Relaxed point defects in CdBe2Se3 (Fdd2)

Each is one defect in a periodic cell, named by the atoms that it adds and removes. Nearby atoms may have rearranged, and its site needn't be the most stable one. Unless it was free, the lattice is the bulk crystal's, which may come from another functional.

Sb in place of one Se atom (Be48Cd24SbSe71, atomic moments summing to 0.6 μB), relaxed in r2SCAN:
144
Lattice="-7.817 -11.6879 5.3838 -7.817 11.6879 -5.3838 3.9085 -11.6879 -10.7676" pbc="T T T"
Se -3.695 -1.789 -14.848
Be -5.856 -5.835 -13.459
Cd -5.902 -1.825 -13.464
Se -1.719 -7.754 -12.28
Se -2.168 -3.926 -12.264
Se -6.054 -7.618 -12.173
Se -5.653 -4.074 -12.145
Se -5.897 0.304 -11.953
Be -7.768 -7.839 -10.808
Be 0.003 -7.827 -10.783
Cd -3.853 -7.652 -10.777
Cd -7.888 -4.021 -10.779
Be -3.919 -3.848 -10.796
Be -3.91 -0.001 -10.778
Se -8.056 -13.592 -9.599
Se -0.21 -13.578 -9.599
Se -7.584 -9.765 -9.59
Se 0.229 -9.761 -9.579
Se -4.13 -1.914 -9.577
Se -3.678 1.913 -9.576
Se -3.687 -13.429 -9.479
Se -4.119 -9.902 -9.467
Se -7.603 -1.774 -9.462
Se -11.939 -9.982 -9.411
Se -8.041 1.755 -9.439
Se -7.754 -6.173 -9.289
Se -0.101 -6.161 -9.268
Se -3.884 -5.521 -9.272
Be -5.853 -17.496 -8.073
Be -9.784 -13.685 -8.104
Be -1.947 -13.635 -8.138
Cd -5.914 -13.447 -8.13
Cd -9.701 -9.868 -8.069
Cd -1.91 -9.836 -8.085
Be -5.846 -9.679 -8.106
Be 1.95 -9.704 -8.076
Be -9.625 -5.946 -8.079
Be -5.83 -5.839 -8.088
Be -1.986 -5.834 -8.061
Be -5.874 -1.988 -8.102
Cd -9.817 -1.827 -8.097
Cd -1.991 -1.817 -8.082
Cd -5.817 1.823 -8.087
Be -5.862 5.848 -8.077
Se -2.161 -15.551 -6.951
Se -1.691 -19.43 -6.907
Se 2.146 -7.786 -6.853
Se -5.628 -7.747 -6.882
Se -6.086 -3.924 -6.887
Se -5.654 -15.691 -6.829
Se -2.17 -7.6 -6.753
Se -9.556 -4.106 -6.803
Se -1.748 -4.063 -6.761
Se -6.076 4.078 -6.775
Se -6.061 -19.255 -6.73
Se -9.946 -7.649 -6.727
Se -9.747 -12.013 -6.579
Se -1.932 -11.976 -6.59
Se -5.892 -11.344 -6.584
Se -5.836 -0.314 -6.577
Se -9.802 0.31 -6.579
Se -1.98 0.319 -6.572
Be -3.909 -15.38 -5.506
Cd -3.811 -19.505 -5.405
Cd -7.823 -15.713 -5.391
Be -7.819 -11.686 -5.381
Be -0.009 -11.689 -5.375
Be -3.911 -11.627 -5.402
Be -11.716 -7.84 -5.409
Be -3.895 -7.815 -5.401
Cd -7.74 -7.683 -5.351
Cd 0.028 -7.681 -5.353
Cd -11.772 -4.035 -5.413
Cd -3.953 -4.004 -5.381
Be -7.83 -3.856 -5.415
Be -0.03 -3.836 -5.391
Be -11.728 -0.007 -5.38
Be -7.819 0.002 -5.402
Be -3.907 0.009 -5.375
Be -7.8 3.857 -5.414
Cd -3.865 4.035 -5.4
Cd -7.852 7.655 -5.402
Be -7.814 11.663 -5.379
Se -4.142 -13.515 -4.208
Se -3.68 -9.736 -4.192
Se -8.044 -1.917 -4.206
Se -0.231 -1.902 -4.183
Se -7.579 1.919 -4.207
Se -7.602 -13.456 -4.081
Se -8.021 -9.934 -4.055
Se -11.509 -1.783 -4.089
Se -3.697 -1.756 -4.068
Se -11.938 1.768 -4.084
Se -4.114 1.786 -4.074
Sb -3.918 -17.155 -3.903
Se -11.749 -6.161 -3.892
Se -3.936 -6.143 -3.881
Se -7.793 -5.522 -3.885
Se 0.018 -5.521 -3.881
Se -7.835 5.527 -3.888
Be -5.998 -17.576 -2.683
Be -5.885 -13.668 -2.72
Cd -5.808 -9.866 -2.685
Be -9.757 -9.699 -2.713
Be -1.947 -9.695 -2.707
Be -9.774 -5.839 -2.705
Be -5.864 -5.832 -2.68
Be -1.957 -5.834 -2.698
Be -9.784 -1.992 -2.726
Be -1.97 -1.976 -2.713
Cd -13.713 -1.819 -2.704
Cd -5.911 -1.816 -2.695
Cd -9.72 1.819 -2.72
Cd -1.91 1.859 -2.686
Be -5.845 1.999 -2.724
Be -5.86 5.853 -2.704
Se -6.118 -15.61 -1.491
Se -9.543 -7.755 -1.508
Se -1.726 -7.754 -1.501
Se -9.992 -3.923 -1.502
Se -2.179 -3.915 -1.501
Se -6.076 -7.605 -1.381
Se -13.459 -4.072 -1.39
Se -5.65 -4.064 -1.378
Se -5.846 -12.004 -1.187
Se -9.752 -0.311 -1.208
Se -1.926 -0.296 -1.199
Se -13.708 0.326 -1.199
Se -5.886 0.331 -1.203
Be -7.822 -11.678 -0.002
Be -7.804 -7.82 -0.026
Cd -3.862 -7.661 -0.006
Cd -7.86 -4.006 0.004
Be -11.736 -3.848 -0.03
Be -3.92 -3.838 -0.028
Be -11.729 0.008 -0.024
Be -7.819 0.019 -0.012
Be -3.904 0.019 -0.022
Se -7.593 -9.753 1.191
Se -7.84 -6.15 1.502
Se -11.699 -5.522 1.496
Se -3.875 -5.516 1.489
Be -5.844 -9.693 2.658
Be -5.859 -5.811 2.667

Na in place of one Cd atom (Be24Cd11NaSe36, charge -1), loosely relaxed in r2SCAN:
72
Lattice="0 0 -10.7676 0 11.6879 -5.3838 11.7255 0 -5.3838" pbc="T T T"
Be 11.708 11.667 -21.5
Cd 9.737 9.869 -18.848
Se 9.985 7.622 -17.537
Se 5.886 11.38 -17.354
Cd 7.788 7.653 -16.165
Be 11.707 7.836 -16.15
Se 8.026 1.918 -14.967
Se 3.682 9.774 -14.96
Se 11.497 9.801 -14.969
Se 11.479 1.725 -14.859
Se 0.213 9.871 -14.856
Se 8.022 9.906 -14.843
Se 7.797 5.534 -14.657
Se 3.96 6.173 -14.669
Cd 5.891 1.835 -13.474
Be 9.799 1.957 -13.507
Be 1.978 5.803 -13.472
Be 5.881 5.839 -13.458
Be 9.804 5.863 -13.485
Be 1.931 9.679 -13.481
Be 9.755 9.7 -13.484
Cd 5.815 9.855 -13.467
Se 2.234 3.913 -12.33
Se 10.004 3.922 -12.289
Se 1.729 7.746 -12.272
Se 9.526 7.77 -12.255
Se 5.697 4.074 -12.143
Se 6.063 7.614 -12.148
Se 9.722 0.313 -11.953
Se 1.978 11.371 -11.972
Se 9.787 11.369 -11.972
Be 3.902 0.004 -10.783
Be 11.716 0.015 -10.779
Be 3.92 3.855 -10.848
Cd 7.897 4.015 -10.76
Cd 11.68 7.628 -10.788
Cd 3.851 7.659 -10.769
Be 7.794 7.837 -10.786
Be 3.91 11.675 -10.777
Be 7.81 -0.001 -10.748
Na 0.147 4.052 -10.698
Se 4.119 1.92 -9.589
Se 7.593 9.779 -9.577
Se 4.111 9.912 -9.458
Se 7.619 1.768 -9.442
Se 3.872 5.523 -9.283
Se 11.702 5.513 -9.274
Se 7.845 6.165 -9.267
Se 0.019 6.25 -9.221
Cd 1.934 1.814 -8.127
Be 5.867 1.995 -8.117
Be 5.853 5.836 -8.105
Be 1.917 5.869 -8.078
Be 5.848 9.701 -8.107
Cd 1.896 9.861 -8.071
Cd 9.829 1.881 -8.024
Be 9.766 5.812 -8.038
Se 6.074 3.928 -6.895
Se 5.648 7.764 -6.898
Se 1.731 4.072 -6.786
Se 2.184 7.619 -6.752
Se 9.592 4.094 -6.718
Se 5.837 0.311 -6.596
Be 7.817 0.007 -5.399
Be 0.012 3.845 -5.418
Be 7.847 3.864 -5.444
Cd 3.93 4.019 -5.394
Be 3.916 7.842 -5.411
Se 0.222 1.916 -4.196
Se 3.697 1.751 -4.101
Be 1.985 2.01 -2.719
Se 1.927 0.315 -1.19

Na in place of one Cd atom (Be24Cd11NaSe36, charge +1), loosely relaxed in r2SCAN:
72
Lattice="0 0 -10.7676 0 11.6879 -5.3838 11.7255 0 -5.3838" pbc="T T T"
Cd 9.72 10.165 -19.076
Se 9.82 7.918 -17.781
Se 5.908 11.384 -17.342
Se 9.862 4.528 -17.028
Be 11.468 7.879 -16.403
Cd 7.761 7.733 -16.175
Be 11.716 11.637 -16.175
Be 3.919 11.666 -16.173
Be 7.858 3.959 -16.08
Se 10.938 5.903 -15.322
Se 8.062 1.943 -14.992
Se 11.461 9.677 -14.972
Se 3.682 9.75 -14.958
Se 11.5 1.79 -14.926
Se 0.251 9.873 -14.918
Se 8 9.951 -14.817
Se 3.84 6.153 -14.679
Se 7.534 5.604 -14.635
Be 9.466 5.814 -13.559
Cd 5.924 1.803 -13.501
Be 9.834 1.996 -13.529
Be 1.921 9.621 -13.491
Be 9.728 9.663 -13.491
Be 1.916 5.761 -13.45
Be 5.693 5.856 -13.418
Cd 5.799 9.837 -13.44
Se 2.15 3.89 -12.272
Se 9.992 3.959 -12.336
Se 1.644 7.695 -12.264
Se 9.517 7.713 -12.33
Se 5.667 4.042 -12.166
Se 5.993 7.599 -12.101
Se 9.751 0.377 -11.94
Se 1.972 11.271 -11.931
Se 9.803 11.335 -11.946
Be 3.938 3.758 -10.9
Be 0.046 0.008 -10.758
Be 11.707 3.884 -10.816
Cd 7.882 4.032 -10.818
Cd 11.615 7.591 -10.774
Be 7.782 7.821 -10.81
Be 3.917 11.673 -10.767
Be 7.826 0.027 -10.746
Cd 3.765 7.701 -10.745
Na 1.203 4.092 -9.76
Se 4.123 1.898 -9.57
Se 7.54 9.793 -9.65
Se 7.644 1.832 -9.419
Se 4.114 9.923 -9.441
Se 4.008 5.501 -9.303
Se 11.658 5.491 -9.252
Se 7.882 6.134 -9.273
Cd 9.888 1.635 -8.17
Cd 1.932 1.597 -8.129
Be 5.883 2.008 -8.094
Be 5.964 5.857 -8.082
Be 5.854 9.704 -8.099
Cd 1.889 9.868 -8.127
Be 9.774 5.999 -8.017
Be 2.607 5.729 -7.673
Se 6.204 3.945 -6.885
Se 5.619 7.766 -6.903
Se 1.772 3.98 -6.81
Se 2.122 7.589 -6.79
Se 5.818 0.334 -6.608
Be 7.776 0.029 -5.437
Cd 4.038 3.976 -5.356
Be 3.873 7.846 -5.411
Se 0.256 1.916 -4.223
Se 3.703 1.746 -4.088
Be 1.997 2.013 -2.691
Se 1.953 0.292 -1.221

Ge in place of one Se atom (Be24Cd12GeSe35, charge -2), loosely relaxed in r2SCAN:
72
Lattice="0 0 -10.7676 0 11.6879 -5.3838 11.7255 0 -5.3838" pbc="T T T"
Be 11.723 11.685 -21.524
Cd 9.74 9.852 -18.891
Se 9.993 7.635 -17.58
Se 5.886 11.372 -17.358
Cd 7.845 7.616 -16.15
Be 11.722 7.805 -16.161
Be 7.819 11.669 -16.152
Be 3.948 7.847 -16.145
Se 8.042 1.916 -14.968
Se 3.712 9.793 -14.957
Se 11.48 9.84 -14.983
Se 11.499 1.778 -14.902
Se 0.219 9.889 -14.89
Se 8.019 9.898 -14.85
Se 3.96 6.148 -14.652
Se 7.774 5.508 -14.64
Cd 5.913 1.83 -13.468
Be 9.814 1.991 -13.499
Be 1.956 5.827 -13.475
Be 5.872 5.829 -13.455
Be 9.87 5.858 -13.518
Be 1.944 9.69 -13.516
Be 9.753 9.692 -13.486
Cd 5.834 9.834 -13.443
Se 2.166 3.909 -12.286
Se 9.993 3.908 -12.259
Se 1.727 7.781 -12.335
Se 9.478 7.79 -12.236
Se 5.661 4.06 -12.14
Se 6.024 7.597 -12.117
Se 9.736 0.305 -11.988
Se 1.971 11.381 -11.987
Se 9.782 11.382 -11.973
Cd 11.685 7.622 -10.878
Be 3.904 0.004 -10.787
Be 11.713 0.032 -10.768
Be 3.905 3.86 -10.811
Cd 7.882 4.004 -10.766
Be 7.775 7.856 -10.781
Be 3.89 11.664 -10.766
Cd 3.769 7.615 -10.747
Cd 0.073 4.288 -10.557
Se 4.111 1.912 -9.581
Se 7.564 9.794 -9.573
Se 7.6 1.743 -9.456
Se 4.091 9.891 -9.461
Se 3.923 5.503 -9.252
Se 11.701 5.534 -9.293
Se 7.849 6.155 -9.276
Ge 0.051 6.331 -9.17
Cd 1.935 1.857 -8.098
Cd 9.817 1.853 -8.064
Be 5.863 1.979 -8.113
Be 1.907 5.849 -8.093
Be 5.877 5.827 -8.109
Be 9.779 5.835 -8.064
Be 5.83 9.686 -8.104
Cd 1.86 9.787 -8.076
Se 6.094 3.91 -6.892
Se 5.684 7.756 -6.876
Se 9.591 4.071 -6.761
Se 1.772 4.068 -6.737
Se 2.249 7.604 -6.708
Se 5.828 0.306 -6.583
Be 7.815 0.007 -5.397
Be 0.021 3.851 -5.42
Be 7.853 3.866 -5.43
Cd 3.958 4.001 -5.378
Se 0.226 1.933 -4.19
Se 3.706 1.739 -4.073
Be 1.978 1.998 -2.708
Se 1.934 0.291 -1.214

Ge in place of one Se atom (Be24Cd12GeSe35), relaxed in r2SCAN:
72
Lattice="0 0 -10.7676 0 11.6879 -5.3838 11.7255 0 -5.3838" pbc="T T T"
Be 11.681 11.637 -21.459
Cd 9.695 9.864 -18.826
Se 9.966 7.598 -17.546
Se 5.88 11.429 -17.352
Be 11.696 7.816 -16.193
Cd 11.702 4.045 -16.085
Cd 7.776 7.69 -16.143
Be 3.939 11.686 -16.113
Se 3.719 9.739 -14.975
Se 11.493 9.732 -14.994
Se 7.974 1.927 -14.944
Se 11.482 1.759 -14.82
Se 0.187 9.87 -14.816
Se 8.008 9.939 -14.835
Se 7.791 5.538 -14.667
Se 3.933 6.149 -14.658
Cd 5.761 1.839 -13.512
Be 9.758 2.005 -13.462
Be 1.939 5.832 -13.472
Be 5.867 5.847 -13.465
Be 9.757 5.858 -13.471
Be 1.966 9.614 -13.545
Be 9.754 9.714 -13.492
Cd 5.819 9.902 -13.424
Se 9.995 3.955 -12.285
Se 1.732 7.731 -12.274
Se 9.54 7.777 -12.28
Se 2.161 3.971 -12.156
Se 5.646 4.059 -12.166
Se 6.074 7.621 -12.16
Se 2.009 11.279 -12.091
Se 9.742 0.326 -11.955
Se 9.79 11.382 -11.955
Be 0.088 11.575 -10.855
Be 3.95 3.868 -10.753
Cd 3.87 7.722 -10.784
Cd 11.676 7.657 -10.792
Be 7.804 7.829 -10.8
Be 3.8 11.661 -10.792
Be 7.852 0.067 -10.708
Cd 7.871 3.936 -10.739
Se 7.577 9.775 -9.585
Se 4.206 1.927 -9.548
Se 4.092 9.963 -9.433
Se 7.839 1.766 -9.3
Se 11.722 5.531 -9.293
Se 3.938 5.582 -9.294
Se 7.855 6.142 -9.297
Se 0.022 6.195 -9.269
Cd 2.002 1.829 -8.092
Be 5.977 2.007 -8.085
Be 9.788 5.824 -8.084
Be 2 5.924 -8.134
Be 5.894 5.867 -8.097
Be 5.847 9.724 -8.099
Cd 1.863 9.908 -8.079
Cd 10.432 1.835 -7.999
Se 6.086 3.948 -6.865
Se 1.776 4.157 -6.898
Se 5.654 7.781 -6.899
Se 9.561 4.042 -6.791
Se 2.171 7.655 -6.78
Se 5.791 0.362 -6.524
Be 0.097 3.908 -5.504
Be 7.799 0.016 -5.388
Be 7.836 3.854 -5.419
Cd 3.905 4.046 -5.432
Be 3.913 7.827 -5.433
Ge 0.483 1.883 -4.563
Se 3.157 1.799 -4.167
Be 1.771 2.021 -2.378
Se 1.918 0.273 -1.061

Ge in place of one Se atom (Be24Cd12GeSe35, charge +2), loosely relaxed in r2SCAN:
72
Lattice="0 0 -10.7676 0 11.6879 -5.3838 11.7255 0 -5.3838" pbc="T T T"
Cd 9.764 9.881 -18.777
Se 9.985 7.61 -17.52
Se 5.794 11.405 -17.359
Be 11.681 0.015 -16.086
Cd 11.711 3.998 -16.123
Cd 7.77 7.718 -16.133
Be 3.901 11.665 -16.111
Se 7.981 1.977 -14.982
Se 3.758 9.7 -15.017
Se 11.578 9.729 -14.96
Se 8.042 9.982 -14.855
Se 11.453 1.771 -14.779
Se 0.238 9.943 -14.776
Se 7.789 5.562 -14.672
Se 3.962 6.159 -14.645
Be 2.065 9.55 -13.583
Cd 5.832 1.851 -13.495
Be 9.675 2.092 -13.529
Be 2.019 5.823 -13.496
Be 9.731 5.943 -13.525
Be 5.884 5.859 -13.436
Be 9.712 9.771 -13.44
Cd 5.847 9.868 -13.438
Se 9.907 4.019 -12.287
Se 1.762 7.703 -12.289
Se 9.561 7.823 -12.274
Se 2.179 3.951 -12.186
Se 5.63 4.078 -12.154
Se 2.395 11.233 -12.153
Se 6.101 7.626 -12.13
Se 9.443 0.46 -11.977
Se 9.816 11.445 -11.963
Be 11.656 4.383 -11.076
Be 0.02 7.747 -10.852
Cd 3.896 7.645 -10.77
Be 7.822 7.879 -10.769
Be 0.785 11.223 -10.849
Be 7.595 0.08 -10.713
Be 3.95 3.871 -10.729
Cd 7.786 4.05 -10.718
Cd 11.67 7.736 -10.742
Be 4.091 11.63 -10.717
Ge 11.117 1.071 -10.29
Se 4.079 1.918 -9.537
Se 7.639 9.815 -9.536
Se 7.477 1.823 -9.413
Se 4.162 9.883 -9.426
Se 11.705 5.518 -9.258
Se 0.031 6.164 -9.263
Se 7.847 6.195 -9.262
Se 3.9 5.537 -9.238
Cd 9.797 1.866 -8.195
Cd 1.933 1.785 -8.073
Be 1.97 5.838 -8.087
Be 5.875 5.861 -8.069
Be 9.743 5.856 -8.074
Be 5.879 9.69 -8.072
Be 5.806 2.024 -8.046
Cd 1.997 9.815 -8.01
Se 6.059 3.952 -6.863
Se 5.663 7.763 -6.887
Se 1.729 4.037 -6.755
Se 9.563 4.053 -6.809
Se 2.155 7.564 -6.733
Se 5.912 0.329 -6.545
Be 7.854 0.032 -5.376
Be 7.818 3.888 -5.438
Cd 3.952 4.041 -5.352
Be 3.938 7.796 -5.441
Se 3.519 1.755 -4.11
Be 2.403 1.994 -2.308
Se 1.911 0.27 -1.119

Ge in place of one Se atom (Be24Cd12GeSe35, charge +4), loosely relaxed in r2SCAN:
72
Lattice="0 0 -10.7676 0 11.6879 -5.3838 11.7255 0 -5.3838" pbc="T T T"
Ge 11.681 11.157 -19.186
Cd 9.216 9.636 -18.572
Se 10.014 7.521 -17.496
Se 5.756 11.343 -17.379
Cd 7.723 7.564 -16.162
Be 11.723 11.666 -16.077
Be 7.406 11.584 -15.967
Se 3.582 9.764 -14.955
Se 11.472 9.761 -14.971
Se 11.582 1.781 -14.872
Se 8.036 1.902 -14.949
Se 8 9.852 -14.88
Se 3.951 6.164 -14.658
Se 7.792 5.482 -14.648
Be 9.75 2.088 -13.544
Be 2.012 5.802 -13.514
Be 5.869 5.828 -13.464
Be 9.735 5.83 -13.492
Be 9.75 9.678 -13.515
Cd 5.792 9.808 -13.458
Cd 5.903 1.863 -13.42
Be 2.363 9.528 -13.185
Se 2.229 3.895 -12.303
Se 10.009 3.921 -12.278
Se 1.719 7.709 -12.261
Se 9.505 7.773 -12.286
Se 6.068 7.59 -12.157
Se 9.925 0.286 -12.12
Se 5.653 4.086 -12.142
Se 1.818 11.388 -12.121
Se 9.823 11.323 -11.942
Cd 11.646 7.325 -10.981
Cd 0.096 4.246 -10.926
Be 3.944 3.859 -10.793
Cd 7.853 4.045 -10.806
Cd 3.902 7.588 -10.757
Be 7.785 7.795 -10.793
Be 3.864 0.019 -10.738
Be 0.001 7.839 -10.745
Se 4.196 1.912 -9.598
Se 7.504 9.768 -9.634
Se 7.637 1.749 -9.526
Se 4.056 9.906 -9.511
Se 7.854 6.147 -9.27
Se 3.881 5.497 -9.245
Se 11.704 5.474 -9.228
Se 0.032 6.176 -9.232
Cd 9.796 1.794 -8.119
Cd 2.182 2.042 -8.066
Be 5.937 2.018 -8.117
Be 5.872 5.828 -8.099
Be 9.751 5.779 -8.084
Be 1.98 5.872 -8.061
Be 5.752 9.641 -8.124
Cd 1.872 9.862 -8.107
Se 6.131 3.917 -6.913
Se 5.607 7.746 -6.898
Se 9.573 4.004 -6.752
Se 2.161 7.669 -6.751
Se 1.74 4.135 -6.709
Se 5.953 0.306 -6.627
Be 11.663 0.439 -5.816
Be 7.857 0.022 -5.381
Be 0.002 3.815 -5.393
Be 7.829 3.829 -5.403
Cd 4.016 4.064 -5.425
Be 3.892 7.805 -5.394
Be 4.355 0.072 -5.172
Se 0.234 1.889 -4.197
Se 3.726 1.803 -4.127
Be 1.997 1.98 -2.765
Se 1.934 0.311 -1.231

Ge in place of one Se atom (Be24Cd12GeSe35, charge -1, atomic moments summing to 0.6 μB), loosely relaxed in r2SCAN:
72
Lattice="0 0 -10.7676 0 11.6879 -5.3838 11.7255 0 -5.3838" pbc="T T T"
Cd 9.892 9.684 -19.095
Se 9.967 7.574 -17.504
Se 5.908 11.363 -17.361
Cd 7.746 7.656 -16.159
Be 11.708 7.832 -16.168
Be 3.915 11.685 -16.182
Be 7.868 11.657 -16.201
Se 8.043 1.898 -14.971
Se 3.713 9.772 -14.965
Se 11.507 9.768 -14.959
Se 11.512 1.828 -14.891
Se 8.043 9.907 -14.864
Ge 0.431 10.125 -14.836
Se 7.773 5.514 -14.658
Se 3.922 6.168 -14.662
Be 9.804 1.951 -13.504
Be 5.841 5.84 -13.458
Be 9.76 5.831 -13.458
Be 1.933 5.85 -13.474
Be 9.758 9.684 -13.488
Cd 5.844 9.864 -13.486
Cd 5.922 1.831 -13.447
Be 1.975 9.694 -13.386
Se 2.168 3.94 -12.276
Se 9.989 3.898 -12.273
Se 9.53 7.742 -12.291
Se 6.041 7.612 -12.162
Se 1.74 7.74 -12.231
Se 9.784 0.213 -12.06
Se 5.634 4.082 -12.135
Se 9.786 11.38 -11.992
Se 2.038 11.386 -11.899
Be 3.899 3.862 -10.781
Cd 7.859 4.031 -10.776
Cd 0.028 4.076 -10.782
Be 7.786 7.835 -10.829
Be 0.005 11.671 -10.801
Be 7.827 11.667 -10.794
Cd 3.861 7.671 -10.734
Cd 11.511 7.892 -10.516
Se 4.121 1.91 -9.583
Se 7.575 9.753 -9.594
Se 7.609 1.752 -9.514
Se 4.106 9.924 -9.425
Se 11.687 5.532 -9.277
Se 0.011 6.178 -9.251
Se 7.839 6.169 -9.277
Se 3.866 5.532 -9.239
Cd 1.962 1.773 -8.093
Cd 9.803 1.804 -8.113
Be 5.884 1.968 -8.129
Be 5.862 5.835 -8.093
Be 9.78 5.821 -8.056
Be 5.853 9.685 -8.11
Be 1.92 5.869 -8.02
Cd 1.888 9.832 -8.027
Se 6.091 3.909 -6.905
Se 5.608 7.748 -6.894
Se 9.547 4.041 -6.779
Se 1.727 4.052 -6.782
Se 2.051 7.61 -6.668
Se 5.846 0.31 -6.588
Be 7.827 3.836 -5.413
Be 0.009 3.861 -5.407
Cd 3.94 4.052 -5.424
Be 3.855 7.846 -5.416
Be 3.934 0.019 -5.339
Se 0.218 1.912 -4.219
Se 3.736 1.817 -4.086
Be 1.99 2.013 -2.758
Se 1.967 0.365 -1.26
Be 0.025 0.055 -0.068

Ge in place of one Se atom (Be24Cd12GeSe35, charge +1, atomic moments summing to 0.6 μB), relaxed in r2SCAN:
72
Lattice="0 0 -10.7676 0 11.6879 -5.3838 11.7255 0 -5.3838" pbc="T T T"
Cd 9.743 9.751 -18.965
Se 9.966 7.589 -17.537
Se 5.922 11.364 -17.345
Cd 7.731 7.591 -16.194
Be 7.855 11.645 -16.163
Be 11.664 7.863 -16.143
Be 11.678 11.67 -16.143
Se 8.055 1.852 -14.977
Se 3.573 9.799 -14.972
Se 7.978 9.847 -14.896
Se 11.45 9.776 -14.932
Se 11.592 1.963 -14.837
Se 7.762 5.47 -14.674
Se 3.924 6.172 -14.655
Se 11.723 6.199 -14.633
Cd 5.921 1.824 -13.463
Be 9.79 1.936 -13.493
Be 5.85 5.813 -13.453
Be 9.717 5.771 -13.485
Be 1.963 5.858 -13.509
Be 9.651 9.566 -13.516
Cd 5.796 9.833 -13.485
Be 2.316 9.651 -13.188
Se 9.971 3.869 -12.275
Se 2.203 3.976 -12.296
Se 9.434 7.657 -12.314
Se 1.689 7.781 -12.282
Se 5.993 7.59 -12.157
Se 5.668 4.058 -12.129
Se 9.778 0.227 -12.026
Se 1.952 11.399 -11.959
Se 9.652 11.16 -11.91
Be 4.031 0.064 -10.776
Be 11.705 3.841 -10.79
Be 3.934 3.88 -10.791
Cd 0.065 4.173 -10.838
Be 7.721 7.785 -10.801
Be 0.607 0.405 -10.651
Cd 7.865 3.955 -10.721
Cd 3.834 7.674 -10.711
Cd 11.519 7.671 -10.723
Be 7.694 11.594 -10.737
Ge 11.342 10.246 -10.229
Se 4.185 1.942 -9.561
Se 7.48 9.698 -9.552
Se 7.695 1.69 -9.407
Se 4.034 9.939 -9.422
Se 11.677 5.521 -9.267
Se 7.818 6.134 -9.266
Se 3.846 5.531 -9.244
Be 5.923 1.964 -8.097
Be 5.846 5.826 -8.089
Be 9.751 5.807 -8.067
Be 5.777 9.665 -8.081
Cd 9.892 1.719 -7.961
Cd 2.073 1.891 -8.039
Be 1.909 5.869 -8.041
Cd 1.83 9.865 -8.011
Se 6.107 3.902 -6.911
Se 5.571 7.739 -6.878
Se 9.561 4.028 -6.765
Se 1.721 4.103 -6.735
Se 2.072 7.628 -6.692
Se 5.801 0.276 -6.584
Be 3.899 0.012 -5.363
Be 7.825 3.8 -5.412
Cd 3.973 4.078 -5.445
Be 3.844 7.82 -5.398
Se 0.229 1.902 -4.181
Se 3.751 1.831 -4.143
Be 2.048 2.092 -2.804
Se 2.183 0.437 -1.302

Ge in place of one Se atom (Be24Cd12GeSe35, charge +3, atomic moments summing to 0.5 μB), relaxed in r2SCAN:
72
Lattice="0 0 -10.7676 0 11.6879 -5.3838 11.7255 0 -5.3838" pbc="T T T"
Cd 9.717 10.053 -18.932
Se 9.989 7.567 -17.367
Se 5.935 11.381 -17.311
Be 0.028 11.621 -16.13
Cd 7.604 7.767 -16.029
Ge 10.609 5.86 -15.543
Se 3.704 9.784 -14.981
Se 8.041 1.893 -14.939
Se 11.536 9.793 -14.935
Se 11.53 1.663 -14.751
Se 0.225 9.833 -14.819
Se 8.034 9.974 -14.795
Se 7.516 5.52 -14.65
Se 3.86 6.174 -14.673
Be 9.753 1.996 -13.466
Be 1.943 5.859 -13.498
Be 2.004 9.727 -13.505
Be 9.744 9.686 -13.477
Cd 5.898 1.807 -13.438
Be 9.293 5.793 -13.386
Be 5.672 5.864 -13.375
Cd 5.799 9.872 -13.43
Se 2.311 3.948 -12.316
Se 9.993 3.959 -12.342
Se 9.533 7.722 -12.318
Se 1.818 7.786 -12.284
Se 5.682 4.062 -12.125
Se 6.047 7.622 -12.119
Se 9.776 0.347 -11.903
Se 9.827 11.341 -11.931
Se 2.008 11.358 -11.939
Be 0.099 8.366 -11.157
Cd 0.306 3.626 -10.868
Be 3.953 0.003 -10.779
Be 4.006 3.801 -10.759
Cd 7.882 4.026 -10.759
Cd 11.655 7.607 -10.801
Be 7.803 7.819 -10.791
Be 7.816 11.676 -10.775
Be 7.836 0.049 -10.716
Cd 3.897 7.726 -10.67
Se 4.188 1.901 -9.565
Se 7.597 9.744 -9.573
Se 7.672 1.826 -9.389
Se 4.169 9.962 -9.419
Se 4.035 5.518 -9.277
Se 11.692 5.52 -9.235
Se 7.913 6.165 -9.243
Cd 2.082 1.767 -8.072
Be 5.909 1.985 -8.07
Be 5.964 5.848 -8.059
Be 9.799 5.845 -8.079
Be 5.884 9.714 -8.06
Cd 1.98 9.906 -8.081
Cd 9.87 1.778 -8.036
Be 2.531 5.753 -7.763
Se 6.091 3.92 -6.874
Se 5.623 7.766 -6.892
Se 1.716 4.05 -6.826
Se 2.138 7.611 -6.805
Se 5.865 0.318 -6.562
Se 9.571 4.198 -6.545
Be 3.949 0.007 -5.376
Be 0.051 0.058 -5.385
Be 0.006 3.896 -5.409
Cd 3.941 3.995 -5.364
Be 3.871 7.864 -5.413
Be 7.698 3.796 -5.33
Se 0.243 1.968 -4.175
Se 3.72 1.763 -4.075
Be 2.012 1.973 -2.726
Se 1.944 0.322 -1.171
